Relaxed surfaces of Pd7Se4 (P21212)

Miller indices refer to the conventional cell with roughly a = 7.0 Å, b = 10.4 Å, c = 5.3 Å. A slab's termination, or an adsorbate's site, needn't be the most stable one. Unless it was free, the lattice is the bulk crystal's, which may come from another functional.

A (001) slab with H added as an adsorbate (1 H, 28 Pd and 16 Se atoms), relaxed in RPBE with the first 25 atoms held:
45
Lattice="7.1709 0 0 0 10.5166 0 0 0 25.0506" pbc="T T F"
Se 3.585 0 5.985
Se 1.607 4.15 6.716
Se 5.564 6.367 6.716
Se 0 0 6.994
Pd 2.027 1.758 7.017
Pd 5.144 8.758 7.017
Pd 6.327 4.081 7.716
Pd 3.585 5.258 7.707
Pd 0.844 6.435 7.716
Pd 4.921 0.953 7.827
Pd 2.25 9.564 7.827
Pd 1.52 4.191 9.338
Pd 5.651 6.325 9.338
Pd 0 0 9.519
Se 6.001 2.379 9.527
Se 1.17 8.137 9.527
Pd 2.662 1.284 9.634
Pd 4.508 9.232 9.634
Se 3.585 5.258 10.379
Se 0 5.258 11.112
Pd 0.677 2.347 11.292
Pd 4.263 2.911 11.259
Pd 2.908 7.605 11.259
Pd 6.494 8.17 11.292
Se 3.585 0 11.439
Se 7.116 0.03 12.149
Pd 0.96 6.545 12.942
Se 2.453 2.874 13.031
Pd 6.273 3.974 12.961
Pd 3.642 5.248 13.041
Se 4.761 7.617 12.99
Pd 5.029 0.974 13.229
Pd 1.935 9.46 13.153
H 7.162 3.294 14.569
Pd 5.892 6.278 14.693
Pd 7.108 0.074 14.843
Pd 2.715 1.115 14.805
Pd 1.438 4.319 14.773
Pd 4.151 9.148 14.795
Pd 2.137 7.254 15.388
Se 3.74 5.227 15.609
Se 5.157 1.322 15.743
Pd 5.894 3.666 15.688
Se 1.827 9.597 16.02
Se 0.347 5.773 16.457

A (001) slab with H added as an adsorbate (1 H, 28 Pd and 16 Se atoms), relaxed in RPBE with the first 25 atoms held:
45
Lattice="7.1709 0 0 0 10.5166 0 0 0 25.0506" pbc="T T F"
Se 3.585 0 5.985
Se 1.607 4.15 6.716
Se 5.564 6.367 6.716
Se 0 0 6.994
Pd 2.027 1.758 7.017
Pd 5.144 8.758 7.017
Pd 6.327 4.081 7.716
Pd 3.585 5.258 7.707
Pd 0.844 6.435 7.716
Pd 4.921 0.953 7.827
Pd 2.25 9.564 7.827
Pd 1.52 4.191 9.338
Pd 5.651 6.325 9.338
Pd 0 0 9.519
Se 6.001 2.379 9.527
Se 1.17 8.137 9.527
Pd 2.662 1.284 9.634
Pd 4.508 9.232 9.634
Se 3.585 5.258 10.379
Se 0 5.258 11.112
Pd 0.677 2.347 11.292
Pd 4.263 2.911 11.259
Pd 2.908 7.605 11.259
Pd 6.494 8.17 11.292
Se 3.585 0 11.439
Se 0.004 0.014 12.055
Pd 0.936 6.594 12.875
Se 2.401 2.953 13.032
Pd 6.245 3.986 12.964
Se 4.798 7.595 13.021
Pd 3.611 5.27 13.059
Pd 5.163 0.888 13.209
Pd 1.982 9.569 13.184
Pd 1.317 4.449 14.709
Pd 2.989 1.313 14.777
Pd 5.912 6.256 14.823
Pd 4.008 9.006 14.92
Pd 6.794 9.279 14.911
Pd 5.048 3.144 15.292
Pd 1.678 7.3 15.379
H 7.039 7.569 15.437
Se 3.471 5.446 15.596
Se 5.289 0.688 15.748
Se 1.83 9.772 15.924
Se 6.749 4.546 16.395

A (001) slab with H added as an adsorbate (1 H, 28 Pd and 16 Se atoms), relaxed in RPBE with the first 25 atoms held:
45
Lattice="7.1709 0 0 0 10.5166 0 0 0 25.0506" pbc="T T F"
Se 3.585 0 5.985
Se 1.607 4.15 6.716
Se 5.564 6.367 6.716
Se 0 0 6.994
Pd 2.027 1.758 7.017
Pd 5.144 8.758 7.017
Pd 6.327 4.081 7.716
Pd 3.585 5.258 7.707
Pd 0.844 6.435 7.716
Pd 4.921 0.953 7.827
Pd 2.25 9.564 7.827
Pd 1.52 4.191 9.338
Pd 5.651 6.325 9.338
Pd 0 0 9.519
Se 6.001 2.379 9.527
Se 1.17 8.137 9.527
Pd 2.662 1.284 9.634
Pd 4.508 9.232 9.634
Se 3.585 5.258 10.379
Se 0 5.258 11.112
Pd 0.677 2.347 11.292
Pd 4.263 2.911 11.259
Pd 2.908 7.605 11.259
Pd 6.494 8.17 11.292
Se 3.585 0 11.439
Se 0.001 10.515 12.105
Pd 6.286 3.958 12.948
Pd 3.576 5.253 13.002
Pd 0.881 6.552 12.954
Pd 5.155 1.084 13.144
Se 2.356 2.949 13.094
Se 4.808 7.563 13.081
Pd 2.022 9.437 13.15
Pd -0.001 0.008 14.799
Pd 2.648 1.106 14.803
Pd 5.77 6.038 14.834
Pd 4.537 9.407 14.787
Pd 4.476 3.234 14.893
Pd 1.376 4.449 14.853
Pd 2.71 7.279 14.885
Se 5.207 1.061 15.836
Se 1.952 9.439 15.827
Se 3.575 5.253 15.964
Se 0.039 5.366 16.752
H 6.527 4.097 17.137

A (001) slab (28 Pd and 16 Se atoms), relaxed in RPBE with the first 25 atoms held:
44
Lattice="7.1709 0 0 0 10.5166 0 0 0 25.0506" pbc="T T F"
Se 3.585 0 5.985
Se 1.607 4.15 6.716
Se 5.564 6.367 6.716
Se 0 0 6.994
Pd 2.027 1.758 7.017
Pd 5.144 8.758 7.017
Pd 6.327 4.081 7.716
Pd 3.585 5.258 7.707
Pd 0.844 6.435 7.716
Pd 4.921 0.953 7.827
Pd 2.25 9.564 7.827
Pd 1.52 4.191 9.338
Pd 5.651 6.325 9.338
Pd 0 0 9.519
Se 6.001 2.379 9.527
Se 1.17 8.137 9.527
Pd 2.662 1.284 9.634
Pd 4.508 9.232 9.634
Se 3.585 5.258 10.379
Se 0 5.258 11.112
Pd 0.677 2.347 11.292
Pd 4.263 2.911 11.259
Pd 2.908 7.605 11.259
Pd 6.494 8.17 11.292
Se 3.585 0 11.439
Se 0.02 0.019 12.045
Pd 0.924 6.59 12.895
Se 2.395 2.908 13.046
Pd 6.244 3.966 12.951
Pd 3.589 5.237 13.043
Se 4.824 7.602 13.077
Pd 5.185 0.934 13.166
Pd 2.003 9.565 13.164
Pd 6.717 9.109 14.563
Pd 1.316 4.406 14.71
Pd 3.043 1.268 14.789
Pd 5.871 6.178 14.806
Pd 3.958 8.994 14.998
Pd 5.142 3.084 15.332
Pd 1.725 7.169 15.39
Se 3.523 5.339 15.584
Se 5.366 0.593 15.661
Se 1.65 9.612 15.795
Se 6.795 4.594 16.435

A (001) slab with S added as an adsorbate (28 Pd, 1 S and 16 Se atoms), relaxed in RPBE with the first 25 atoms held:
45
Lattice="7.1709 0 0 0 10.5166 0 0 0 25.0506" pbc="T T F"
Se 3.585 0 5.985
Se 1.607 4.15 6.716
Se 5.564 6.367 6.716
Se 0 0 6.994
Pd 2.027 1.758 7.017
Pd 5.144 8.758 7.017
Pd 6.327 4.081 7.716
Pd 3.585 5.258 7.707
Pd 0.844 6.435 7.716
Pd 4.921 0.953 7.827
Pd 2.25 9.564 7.827
Pd 1.52 4.191 9.338
Pd 5.651 6.325 9.338
Pd 0 0 9.519
Se 6.001 2.379 9.527
Se 1.17 8.137 9.527
Pd 2.662 1.284 9.634
Pd 4.508 9.232 9.634
Se 3.585 5.258 10.379
Se 0 5.258 11.112
Pd 0.677 2.347 11.292
Pd 4.263 2.911 11.259
Pd 2.908 7.605 11.259
Pd 6.494 8.17 11.292
Se 3.585 0 11.439
Se 0.102 10.483 12.179
Pd 0.915 6.576 12.903
Se 4.738 7.556 12.938
Se 2.404 2.925 13.024
Pd 6.181 4.036 12.957
Pd 3.532 5.286 13.081
Pd 5.204 0.956 13.215
Pd 2.227 9.45 13.277
Pd 1.202 4.381 14.667
Pd 2.921 1.272 14.809
Pd 5.692 6.336 14.947
Pd 4.632 9.144 14.931
Pd 0.164 10.333 14.977
Pd 4.769 3.4 15.232
Se 3.221 5.525 15.633
Pd 1.278 7.193 15.557
Se 5.332 1.086 15.809
Se 2.301 9.467 15.874
S 6.48 8.309 16.158
Se 6.646 4.561 16.356

A (001) slab (28 Pd and 16 Se atoms), relaxed in RPBE with the first 25 atoms held:
44
Lattice="7.1709 0 0 0 10.5166 0 0 0 25.0506" pbc="T T F"
Se 3.585 0 5.985
Se 1.607 4.15 6.716
Se 5.564 6.367 6.716
Se 0 0 6.994
Pd 2.027 1.758 7.017
Pd 5.144 8.758 7.017
Pd 6.327 4.081 7.716
Pd 3.585 5.258 7.707
Pd 0.844 6.435 7.716
Pd 4.921 0.953 7.827
Pd 2.25 9.564 7.827
Pd 1.52 4.191 9.338
Pd 5.651 6.325 9.338
Pd 0 0 9.519
Se 6.001 2.379 9.527
Se 1.17 8.137 9.527
Pd 2.662 1.284 9.634
Pd 4.508 9.232 9.634
Se 3.585 5.258 10.379
Se 0 5.258 11.112
Pd 0.677 2.347 11.292
Pd 4.263 2.911 11.259
Pd 2.908 7.605 11.259
Pd 6.494 8.17 11.292
Se 3.585 0 11.439
Se 0.05 10.489 12.14
Pd 6.214 3.972 12.93
Se 2.399 2.892 12.984
Pd 3.529 5.264 13.024
Pd 0.885 6.517 12.958
Se 4.75 7.619 13.035
Pd 5.244 1.05 13.16
Pd 2.119 9.579 13.223
Pd 1.275 4.231 14.685
Pd 3.075 1.424 14.804
Pd 5.737 6.172 14.762
Pd 4.399 9.369 14.779
Pd 7.141 10.277 14.857
Pd 5.124 3.28 15.382
Se 3.419 5.331 15.565
Pd 1.267 6.803 15.666
Se 1.967 9.113 15.718
Se 5.31 0.912 16.002
Se 6.852 4.803 16.477

A (001) slab with OH added as an adsorbate (1 H, 1 O, 28 Pd and 16 Se atoms), relaxed in RPBE with the first 25 atoms held:
46
Lattice="7.1709 0 0 0 10.5166 0 0 0 25.0506" pbc="T T F"
Se 3.585 0 5.985
Se 1.607 4.15 6.716
Se 5.564 6.367 6.716
Se 0 0 6.994
Pd 2.027 1.758 7.017
Pd 5.144 8.758 7.017
Pd 6.327 4.081 7.716
Pd 3.585 5.258 7.707
Pd 0.844 6.435 7.716
Pd 4.921 0.953 7.827
Pd 2.25 9.564 7.827
Pd 1.52 4.191 9.338
Pd 5.651 6.325 9.338
Pd 0 0 9.519
Se 6.001 2.379 9.527
Se 1.17 8.137 9.527
Pd 2.662 1.284 9.634
Pd 4.508 9.232 9.634
Se 3.585 5.258 10.379
Se 0 5.258 11.112
Pd 0.677 2.347 11.292
Pd 4.263 2.911 11.259
Pd 2.908 7.605 11.259
Pd 6.494 8.17 11.292
Se 3.585 0 11.439
Se 7.097 0.034 12.146
Pd 6.266 3.966 12.92
Pd 0.972 6.528 12.922
Se 2.426 2.89 13.049
Se 4.763 7.577 13.023
Pd 3.667 5.252 13.079
Pd 1.94 9.466 13.109
Pd 5.019 1.063 13.237
Pd 5.984 6.203 14.711
Pd 4.213 9.246 14.726
Pd 2.632 1.073 14.847
Pd 1.491 4.429 14.804
Pd 6.999 10.351 14.809
Pd 2.22 7.318 15.221
Pd 5.883 3.439 15.608
Se 3.973 4.978 15.589
Se 5.05 1.114 15.779
O 0.717 2.613 15.93
Se 1.805 9.556 16.025
Se 0.521 6.013 16.433
H 0.91 2.785 16.871

A (001) slab with OH added as an adsorbate (1 H, 1 O, 28 Pd and 16 Se atoms), relaxed in RPBE with the first 25 atoms held:
46
Lattice="7.1709 0 0 0 10.5166 0 0 0 25.0506" pbc="T T F"
Se 3.585 0 5.985
Se 1.607 4.15 6.716
Se 5.564 6.367 6.716
Se 0 0 6.994
Pd 2.027 1.758 7.017
Pd 5.144 8.758 7.017
Pd 6.327 4.081 7.716
Pd 3.585 5.258 7.707
Pd 0.844 6.435 7.716
Pd 4.921 0.953 7.827
Pd 2.25 9.564 7.827
Pd 1.52 4.191 9.338
Pd 5.651 6.325 9.338
Pd 0 0 9.519
Se 6.001 2.379 9.527
Se 1.17 8.137 9.527
Pd 2.662 1.284 9.634
Pd 4.508 9.232 9.634
Se 3.585 5.258 10.379
Se 0 5.258 11.112
Pd 0.677 2.347 11.292
Pd 4.263 2.911 11.259
Pd 2.908 7.605 11.259
Pd 6.494 8.17 11.292
Se 3.585 0 11.439
Se 7.102 0.036 12.107
Pd 0.974 6.545 12.913
Se 4.773 7.572 12.94
Se 2.401 2.891 13.047
Pd 6.304 4.031 12.981
Pd 3.669 5.244 13.019
Pd 5.057 0.905 13.248
Pd 1.878 9.467 13.152
Pd 5.956 6.358 14.748
Pd 2.744 1.129 14.774
Pd 1.473 4.388 14.776
Pd 3.936 8.983 14.751
Pd 0.032 0.053 15.076
Pd 1.858 7.246 15.431
Se 3.771 5.251 15.561
Se 5.191 1.502 15.681
Pd 5.864 3.781 15.682
O 5.94 8.807 15.693
Se 1.997 9.634 16.164
Se 0.307 5.614 16.574
H 5.851 8.793 16.664

A (001) slab with OH added as an adsorbate (1 H, 1 O, 28 Pd and 16 Se atoms), relaxed in RPBE with the first 25 atoms held:
46
Lattice="7.1709 0 0 0 10.5166 0 0 0 25.0506" pbc="T T F"
Se 3.585 0 5.985
Se 1.607 4.15 6.716
Se 5.564 6.367 6.716
Se 0 0 6.994
Pd 2.027 1.758 7.017
Pd 5.144 8.758 7.017
Pd 6.327 4.081 7.716
Pd 3.585 5.258 7.707
Pd 0.844 6.435 7.716
Pd 4.921 0.953 7.827
Pd 2.25 9.564 7.827
Pd 1.52 4.191 9.338
Pd 5.651 6.325 9.338
Pd 0 0 9.519
Se 6.001 2.379 9.527
Se 1.17 8.137 9.527
Pd 2.662 1.284 9.634
Pd 4.508 9.232 9.634
Se 3.585 5.258 10.379
Se 0 5.258 11.112
Pd 0.677 2.347 11.292
Pd 4.263 2.911 11.259
Pd 2.908 7.605 11.259
Pd 6.494 8.17 11.292
Se 3.585 0 11.439
Se 7.047 0.031 12.075
Se 2.4 2.888 12.935
Pd 6.252 3.869 12.969
Pd 3.552 5.224 12.993
Pd 0.955 6.655 13.031
Se 4.776 7.462 13
Pd 1.929 9.712 13.099
Pd 5.061 0.944 13.279
Pd 1.333 4.337 14.618
Pd 3.954 9.093 14.742
Pd 2.739 1.344 14.79
Pd 5.828 5.906 14.82
Pd 6.915 9.707 14.888
Se 1.629 8.119 14.976
Pd 0.015 1.976 15.199
Pd 4.732 3.22 15.431
Se 3.437 5.283 15.545
Se 5.087 0.74 15.901
O 5.74 8.008 15.853
Se 6.826 4.201 16.376
H 5.772 8.033 16.826
